Relaxed crystal structures

Cu3GaTe4 (Pmn21), relaxed in r2SCAN+rVV10:
{"group": "Pmn2_1", "cell": {"a": 8.207, "b": 7.154, "c": 6.976}, "sites": [["Cu", "2a", 0, 0.1659, 0], ["Cu", "4b", 0.2492, 0.6665, 0.0011], ["Ga", "2a", 0, 0.8366, 0.4982], ["Te", "2a", 0, 0.179, 0.3609], ["Te", "2a", 0, 0.8354, 0.8761], ["Te", "4b", 0.2433, 0.3383, 0.8626]]}

Cu3GaTe4 (I-42m), relaxed in r2SCAN+rVV10:
{"group": "I-42m", "cell": {"a": 5.871, "c": 11.899}, "sites": [["Ga", "2a", 0, 0, 0], ["Cu", "2b", 0, 0, 0.5], ["Cu", "4d", 0, 0.5, 0.25], ["Te", "8i", 0.2573, 0.2573, 0.1283]]}

Ag2Ga2Te3Se (C2), relaxed in r2SCAN+rVV10:
{"group": "C2", "cell": {"a": 13.197, "b": 6.291, "c": 6.198, "beta": 117.02}, "sites": [["Ag", "4c", 0.1179, 0, 0.857], ["Ga", "4c", 0.1218, 0.4778, 0.3822], ["Te", "2a", 0, 0.7118, 0], ["Te", "4c", 0.2499, 0.7345, 0.7341], ["Se", "2b", 0, 0.2663, 0.5]]}

Ag4TeSe5 (I4/m), relaxed in r2SCAN+rVV10:
{"group": "I4/m", "cell": {"a": 8.804, "c": 5.537}, "sites": [["Ag", "8h", 0.2031, 0.3949, 0], ["Te", "2a", 0, 0, 0], ["Se", "2b", 0, 0, 0.5], ["Se", "8h", 0.0917, 0.6975, 0]]}

Ag4TeSe5 (Pm), relaxed in r2SCAN+rVV10:
{"group": "Pm", "cell": {"a": 7.101, "b": 4.171, "c": 7.807, "beta": 92.16}, "sites": [["Ag", "1a", 0, 0, 0], ["Ag", "1a", 0.0053, 0, 0.6229], ["Ag", "1a", 0.4718, 0, 0.5201], ["Ag", "1b", 0.7551, 0.5, 0.4809], ["Te", "1b", 0.5249, 0.5, 0.0278], ["Se", "1a", 0.3784, 0, 0.839], ["Se", "1a", 0.6964, 0, 0.268], ["Se", "1b", 0.1659, 0.5, 0.1761], ["Se", "1b", 0.2059, 0.5, 0.4781], ["Se", "1b", 0.843, 0.5, 0.8157]]}
